Relaxed structures from a DFT study of the gas-phase abstraction AlCl3 + SiH3 → AlCl2 + SiH3Cl

They can include metastable forms and fragments. Learned potentials proposed many of the starting structures.

A free molecule (3 H and 1 Si atoms, doublet), relaxed in ωB97X-D3(BJ):
4
pbc="F F F"
Si -0.34 -0.049 -0.025
H 0.117 -0.638 1.262
H 0.307 -0.728 -1.179
H -0.084 1.415 -0.059

The reactants' complex (1 Al, 3 Cl, 3 H and 1 Si atoms, doublet), relaxed in ωB97X-D3(BJ):
8
pbc="F F F"
Al -0.248 0.932 -1.026
Cl -1.933 -0.033 -1.799
Cl 1.588 0.689 -1.994
Cl -0.511 2.578 0.234
Si 0.227 -0.858 0.944
H 1.433 -0.341 1.629
H -0.996 -0.827 1.775
H 0.441 -2.14 0.236
